Relaxed structures from a DFT study of Al(CH3CH(CH2)CH3)Cl adsorbed on Al-terminated Al3Ti(110)

They can include metastable forms and reference structures, such as a clean host or a free molecule. Learned potentials proposed many of the starting structures, and made any amorphous part.

A slab (Al67C4ClH9Ti18), relaxed in rev-vdW-DF2 with the first 48 atoms held:
99
Lattice="10.842 0 0 -2.7105 12.9145 0 0 0 27.5" pbc="T T F"
Al 1.355 2.152 6
Al 4.066 2.152 6
Al 6.776 2.152 6
Al 9.487 2.152 6
Al -1.355 6.457 6
Al 1.355 6.457 6
Al 4.066 6.457 6
Al 6.776 6.457 6
Al -1.355 10.762 6
Al 1.355 10.762 6
Al 4.066 10.762 6
Al 6.776 10.762 6
Al 0 0 7.355
Ti 2.711 0 7.355
Al 5.421 0 7.355
Ti 8.132 0 7.355
Ti 0 4.305 7.355
Al 2.71 4.305 7.355
Ti 5.421 4.305 7.355
Al 8.132 4.305 7.355
Al 0 8.61 7.355
Ti 2.711 8.61 7.355
Al 5.421 8.61 7.355
Ti 8.131 8.61 7.355
Al 1.355 2.152 8.71
Al 4.066 2.152 8.71
Al 6.776 2.152 8.71
Al 9.487 2.152 8.71
Al -1.355 6.457 8.71
Al 1.355 6.457 8.71
Al 4.066 6.457 8.71
Al 6.776 6.457 8.71
Al -1.355 10.762 8.71
Al 1.355 10.762 8.71
Al 4.066 10.762 8.71
Al 6.776 10.762 8.71
Ti 0 0 10.066
Al 2.711 0 10.066
Ti 5.421 0 10.066
Al 8.132 0 10.066
Al 0 4.305 10.066
Ti 2.71 4.305 10.066
Al 5.421 4.305 10.066
Ti 8.132 4.305 10.066
Ti 0 8.61 10.066
Al 2.711 8.61 10.066
Ti 5.421 8.61 10.066
Al 8.131 8.61 10.066
Al 9.483 2.148 11.42
Al 1.349 2.151 11.411
Al 4.062 2.155 11.408
Al 6.776 2.16 11.376
Al -1.354 6.457 11.409
Al 1.357 6.454 11.409
Al 4.065 6.458 11.407
Al 6.778 6.459 11.411
Al -1.355 10.761 11.384
Al 1.354 10.759 11.403
Al 4.062 10.767 11.389
Al 6.771 10.762 11.418
Ti -0.005 4.296 12.794
Ti 5.413 4.314 12.782
Ti 2.713 8.609 12.776
Ti 8.142 8.617 12.78
Ti -0.006 12.912 12.778
Ti 5.402 12.907 12.803
Al 5.391 0.012 12.923
Al 8.132 12.877 12.926
Al 2.702 4.306 12.97
Al 8.128 4.305 12.979
Al 0.009 8.591 12.955
Al 5.434 8.635 12.988
Al 6.721 2.194 13.994
Al -1.316 10.747 14.022
Al 4.022 10.741 14.004
Al 1.346 2.137 14.066
Al 9.491 2.137 14.066
Al 4.041 2.151 14.063
Al 1.354 6.458 14.066
Al 4.068 6.462 14.058
Al 6.781 6.47 14.064
Al 9.48 6.462 14.064
Al 1.352 10.761 14.052
Al 6.832 10.735 14.164
Al 5.278 12.854 15.483
H 2.354 12.869 16.207
Cl 6.79 11.303 16.488
H 6.849 1.706 16.934
C 6.953 0.608 17.048
H 3.566 10.824 17.057
C 2.843 12.893 17.204
H 4.545 1.842 17.736
C 2.938 11.453 17.711
H 1.944 10.981 17.768
H 7.537 0.46 17.977
C 4.656 0.816 18.121
H 3.651 0.375 18.21
H 3.386 11.427 18.718
H 5.09 0.882 19.132

A slab (Al67C4ClH9Ti18), relaxed in rev-vdW-DF2 with the first 48 atoms held:
99
Lattice="10.842 0 0 -2.7105 12.9145 0 0 0 27.5" pbc="T T F"
Al 1.355 2.152 6
Al 4.066 2.152 6
Al 6.776 2.152 6
Al 9.487 2.152 6
Al -1.355 6.457 6
Al 1.355 6.457 6
Al 4.066 6.457 6
Al 6.776 6.457 6
Al -1.355 10.762 6
Al 1.355 10.762 6
Al 4.066 10.762 6
Al 6.776 10.762 6
Al 0 0 7.355
Ti 2.711 0 7.355
Al 5.421 0 7.355
Ti 8.132 0 7.355
Ti 0 4.305 7.355
Al 2.71 4.305 7.355
Ti 5.421 4.305 7.355
Al 8.132 4.305 7.355
Al 0 8.61 7.355
Ti 2.711 8.61 7.355
Al 5.421 8.61 7.355
Ti 8.131 8.61 7.355
Al 1.355 2.152 8.71
Al 4.066 2.152 8.71
Al 6.776 2.152 8.71
Al 9.487 2.152 8.71
Al -1.355 6.457 8.71
Al 1.355 6.457 8.71
Al 4.066 6.457 8.71
Al 6.776 6.457 8.71
Al -1.355 10.762 8.71
Al 1.355 10.762 8.71
Al 4.066 10.762 8.71
Al 6.776 10.762 8.71
Ti 0 0 10.066
Al 2.711 0 10.066
Ti 5.421 0 10.066
Al 8.132 0 10.066
Al 0 4.305 10.066
Ti 2.71 4.305 10.066
Al 5.421 4.305 10.066
Ti 8.132 4.305 10.066
Ti 0 8.61 10.066
Al 2.711 8.61 10.066
Ti 5.421 8.61 10.066
Al 8.131 8.61 10.066
Al 1.354 2.15 11.403
Al 4.062 2.157 11.39
Al 6.771 2.152 11.418
Al 9.487 2.151 11.384
Al 1.352 6.46 11.408
Al 4.065 6.465 11.376
Al 6.772 6.453 11.419
Al 9.48 6.455 11.411
Al -1.353 10.759 11.409
Al 1.355 10.764 11.407
Al 4.067 10.764 11.411
Al 6.777 10.762 11.409
Ti 2.713 0 12.777
Ti 8.142 0.007 12.78
Ti -0.006 4.303 12.778
Ti 5.402 4.298 12.804
Ti 2.703 8.619 12.782
Ti 8.126 8.601 12.793
Al 2.68 4.317 12.923
Al 8.132 4.267 12.927
Al 5.434 0.026 12.988
Al -0.008 8.612 12.97
Al 5.418 8.611 12.978
Al -2.701 12.897 12.955
Al 4.022 2.133 14.007
Al 9.526 2.138 14.023
Al 4.011 6.499 13.993
Al 1.351 2.153 14.053
Al 6.781 6.442 14.064
Al 9.478 6.442 14.066
Al 1.33 6.456 14.062
Al -1.356 10.763 14.066
Al 1.357 10.767 14.058
Al 4.07 10.775 14.064
Al 6.769 10.767 14.064
Al 6.832 2.126 14.164
Al 5.277 4.248 15.484
H 2.356 4.335 16.207
Cl 6.779 2.687 16.49
H 4.191 6.044 16.934
C 4.26 4.944 17.049
H 3.507 2.268 17.089
C 2.842 4.358 17.206
C 2.891 2.921 17.73
H 1.883 6.256 17.708
H 1.884 2.479 17.784
H 4.839 4.779 17.978
C 1.966 5.233 18.108
H 0.948 4.821 18.2
H 3.329 2.895 18.741
H 2.399 5.302 19.119

A slab (Al67C4ClH9Ti18), relaxed in rev-vdW-DF2 with the first 48 atoms held:
99
Lattice="10.842 0 0 -2.7105 12.9145 0 0 0 27.5" pbc="T T F"
Al 1.355 2.152 6
Al 4.066 2.152 6
Al 6.776 2.152 6
Al 9.487 2.152 6
Al -1.355 6.457 6
Al 1.355 6.457 6
Al 4.066 6.457 6
Al 6.776 6.457 6
Al -1.355 10.762 6
Al 1.355 10.762 6
Al 4.066 10.762 6
Al 6.776 10.762 6
Al 0 0 7.355
Ti 2.711 0 7.355
Al 5.421 0 7.355
Ti 8.132 0 7.355
Ti 0 4.305 7.355
Al 2.71 4.305 7.355
Ti 5.421 4.305 7.355
Al 8.132 4.305 7.355
Al 0 8.61 7.355
Ti 2.711 8.61 7.355
Al 5.421 8.61 7.355
Ti 8.131 8.61 7.355
Al 1.355 2.152 8.71
Al 4.066 2.152 8.71
Al 6.776 2.152 8.71
Al 9.487 2.152 8.71
Al -1.355 6.457 8.71
Al 1.355 6.457 8.71
Al 4.066 6.457 8.71
Al 6.776 6.457 8.71
Al -1.355 10.762 8.71
Al 1.355 10.762 8.71
Al 4.066 10.762 8.71
Al 6.776 10.762 8.71
Ti 0 0 10.066
Al 2.711 0 10.066
Ti 5.421 0 10.066
Al 8.132 0 10.066
Al 0 4.305 10.066
Ti 2.71 4.305 10.066
Al 5.421 4.305 10.066
Ti 8.132 4.305 10.066
Ti 0 8.61 10.066
Al 2.711 8.61 10.066
Ti 5.421 8.61 10.066
Al 8.131 8.61 10.066
Al 6.774 2.147 11.392
Al 1.355 2.154 11.385
Al 4.065 2.154 11.406
Al 9.482 2.153 11.42
Al -1.355 6.456 11.41
Al 1.355 6.457 11.41
Al 4.069 6.46 11.406
Al 6.779 6.456 11.408
Al -1.361 10.764 11.409
Al 1.353 10.76 11.41
Al 4.066 10.755 11.378
Al 6.773 10.766 11.407
Ti 2.706 0.003 12.781
Ti 8.114 0.004 12.803
Ti 0.011 4.298 12.78
Ti 5.425 4.308 12.779
Ti 2.703 8.605 12.778
Ti 8.126 8.616 12.792
Al 0.002 0.042 12.929
Al 2.683 12.901 12.923
Al 2.722 4.323 12.956
Al 8.145 4.281 12.987
Al -0.009 8.604 12.971
Al 5.418 8.615 12.968
Al 1.394 2.171 14.023
Al 6.73 2.18 14.013
Al 4.011 10.718 13.996
Al 6.783 10.783 14.045
Al 4.062 2.149 14.06
Al -1.354 6.447 14.065
Al 1.35 6.452 14.065
Al 4.067 6.46 14.063
Al 6.779 6.459 14.061
Al -1.362 10.774 14.062
Al 1.331 10.761 14.066
Al 9.544 2.185 14.166
Al 7.952 0.088 15.478
Cl 9.483 1.615 16.491
H 4.453 10.204 16.471
H 3.168 12.39 16.82
C 4.247 12.288 17.046
H 6.734 11.024 17.093
C 4.569 10.824 17.394
H 7.152 0.012 17.927
C 6.018 10.669 17.857
H 6.265 9.619 18.077
H 2.556 10.31 18.06
C 3.593 10.251 18.424
H 3.818 9.196 18.648
H 6.196 11.263 18.768
H 3.653 10.82 19.366

A slab (Al67C4ClH9Ti18), relaxed in rev-vdW-DF2 with the first 48 atoms held:
99
Lattice="10.842 0 0 -2.7105 12.9145 0 0 0 27.5" pbc="T T F"
Al 1.355 2.152 6
Al 4.066 2.152 6
Al 6.776 2.152 6
Al 9.487 2.152 6
Al -1.355 6.457 6
Al 1.355 6.457 6
Al 4.066 6.457 6
Al 6.776 6.457 6
Al -1.355 10.762 6
Al 1.355 10.762 6
Al 4.066 10.762 6
Al 6.776 10.762 6
Al 0 0 7.355
Ti 2.711 0 7.355
Al 5.421 0 7.355
Ti 8.132 0 7.355
Ti 0 4.305 7.355
Al 2.71 4.305 7.355
Ti 5.421 4.305 7.355
Al 8.132 4.305 7.355
Al 0 8.61 7.355
Ti 2.711 8.61 7.355
Al 5.421 8.61 7.355
Ti 8.131 8.61 7.355
Al 1.355 2.152 8.71
Al 4.066 2.152 8.71
Al 6.776 2.152 8.71
Al 9.487 2.152 8.71
Al -1.355 6.457 8.71
Al 1.355 6.457 8.71
Al 4.066 6.457 8.71
Al 6.776 6.457 8.71
Al -1.355 10.762 8.71
Al 1.355 10.762 8.71
Al 4.066 10.762 8.71
Al 6.776 10.762 8.71
Ti 0 0 10.066
Al 2.711 0 10.066
Ti 5.421 0 10.066
Al 8.132 0 10.066
Al 0 4.305 10.066
Ti 2.71 4.305 10.066
Al 5.421 4.305 10.066
Ti 8.132 4.305 10.066
Ti 0 8.61 10.066
Al 2.711 8.61 10.066
Ti 5.421 8.61 10.066
Al 8.131 8.61 10.066
Al 6.78 2.148 11.408
Al 1.358 2.154 11.41
Al 4.072 2.151 11.409
Al 9.487 2.159 11.377
Al 1.355 6.458 11.41
Al 4.065 6.459 11.41
Al 6.774 6.458 11.408
Al 9.484 6.454 11.406
Al -1.355 10.761 11.406
Al 1.356 10.761 11.385
Al 4.071 10.761 11.42
Al 6.779 10.767 11.392
Ti 0.008 4.309 12.777
Ti 5.427 4.299 12.792
Ti 2.699 8.617 12.78
Ti 8.128 8.607 12.779
Ti 0.005 12.911 12.781
Ti 5.439 12.911 12.803
Al 0.028 0.013 12.924
Al 2.709 12.872 12.929
Al 2.72 4.31 12.971
Al 8.135 4.299 12.968
Al -0.011 8.592 12.956
Al 5.408 8.633 12.987
Al 6.77 2.131 14.047
Al 9.542 2.196 13.995
Al 1.317 10.743 14.024
Al 6.823 10.733 14.012
Al 4.074 2.14 14.063
Al 1.38 2.154 14.065
Al 1.36 6.462 14.065
Al 4.065 6.467 14.066
Al 6.774 6.455 14.061
Al 9.486 6.453 14.063
Al -1.352 10.766 14.06
Al 4.009 10.73 14.166
Al 5.602 12.824 15.478
H 9.195 2.686 16.439
Cl 4.068 11.306 16.492
H 10.409 0.456 16.804
C 9.336 0.603 17.037
H 6.901 1.958 17.12
C 9.077 2.082 17.372
C 7.645 2.297 17.864
H 6.413 12.895 17.926
H 0.281 2.526 17.983
H 7.443 3.359 18.073
C 10.098 2.632 18.371
H 9.921 3.698 18.583
H 7.465 1.724 18.788
H 10.04 2.079 19.322

A slab (Al67C4ClH9Ti18), relaxed in rev-vdW-DF2 with the first 48 atoms held:
99
Lattice="10.842 0 0 -2.7105 12.9145 0 0 0 27.5" pbc="T T F"
Al 1.355 2.152 6
Al 4.066 2.152 6
Al 6.776 2.152 6
Al 9.487 2.152 6
Al -1.355 6.457 6
Al 1.355 6.457 6
Al 4.066 6.457 6
Al 6.776 6.457 6
Al -1.355 10.762 6
Al 1.355 10.762 6
Al 4.066 10.762 6
Al 6.776 10.762 6
Al 0 0 7.355
Ti 2.711 0 7.355
Al 5.421 0 7.355
Ti 8.132 0 7.355
Ti 0 4.305 7.355
Al 2.71 4.305 7.355
Ti 5.421 4.305 7.355
Al 8.132 4.305 7.355
Al 0 8.61 7.355
Ti 2.711 8.61 7.355
Al 5.421 8.61 7.355
Ti 8.131 8.61 7.355
Al 1.355 2.152 8.71
Al 4.066 2.152 8.71
Al 6.776 2.152 8.71
Al 9.487 2.152 8.71
Al -1.355 6.457 8.71
Al 1.355 6.457 8.71
Al 4.066 6.457 8.71
Al 6.776 6.457 8.71
Al -1.355 10.762 8.71
Al 1.355 10.762 8.71
Al 4.066 10.762 8.71
Al 6.776 10.762 8.71
Ti 0 0 10.066
Al 2.711 0 10.066
Ti 5.421 0 10.066
Al 8.132 0 10.066
Al 0 4.305 10.066
Ti 2.71 4.305 10.066
Al 5.421 4.305 10.066
Ti 8.132 4.305 10.066
Ti 0 8.61 10.066
Al 2.711 8.61 10.066
Ti 5.421 8.61 10.066
Al 8.131 8.61 10.066
Al 9.487 2.145 11.377
Al 1.352 2.157 11.408
Al 4.059 2.154 11.409
Al 6.774 2.151 11.41
Al 1.35 6.458 11.42
Al 4.065 6.459 11.385
Al 6.776 6.459 11.406
Al 9.484 6.452 11.392
Al -1.353 10.761 11.408
Al 1.355 10.761 11.41
Al 4.065 10.762 11.41
Al 6.779 10.765 11.406
Ti 2.704 0.006 12.792
Ti -0.018 4.308 12.804
Ti 5.416 4.308 12.781
Ti 2.721 8.602 12.78
Ti 8.135 8.613 12.779
Ti 5.413 12.91 12.777
Al 2.712 4.347 12.929
Al 8.103 4.292 12.924
Al 10.838 0.006 12.968
Al 0.013 8.586 12.987
Al 5.431 8.628 12.956
Al 2.701 12.909 12.971
Al 9.431 2.109 13.995
Al 1.362 2.174 14.046
Al 4.104 6.476 14.024
Al 9.44 6.486 14.012
Al 4.058 2.165 14.063
Al 6.751 2.151 14.065
Al 6.772 6.454 14.06
Al -1.354 10.764 14.061
Al 1.356 10.753 14.065
Al 4.06 10.757 14.065
Al 6.777 10.766 14.063
Al 1.412 6.489 14.166
Al -0.181 4.394 15.478
H 9.784 1.612 16.426
Cl 1.348 5.917 16.493
H 8.568 3.84 16.808
C 9.641 3.692 17.037
H 1.236 2.339 17.112
C 9.902 2.211 17.363
C 0.492 1.993 17.853
H 9.856 4.309 17.929
H 7.856 1.758 17.97
H 0.695 0.93 18.053
C 8.881 1.652 18.357
H 9.061 0.585 18.562
H 0.671 2.559 18.781
H 8.938 2.199 19.312
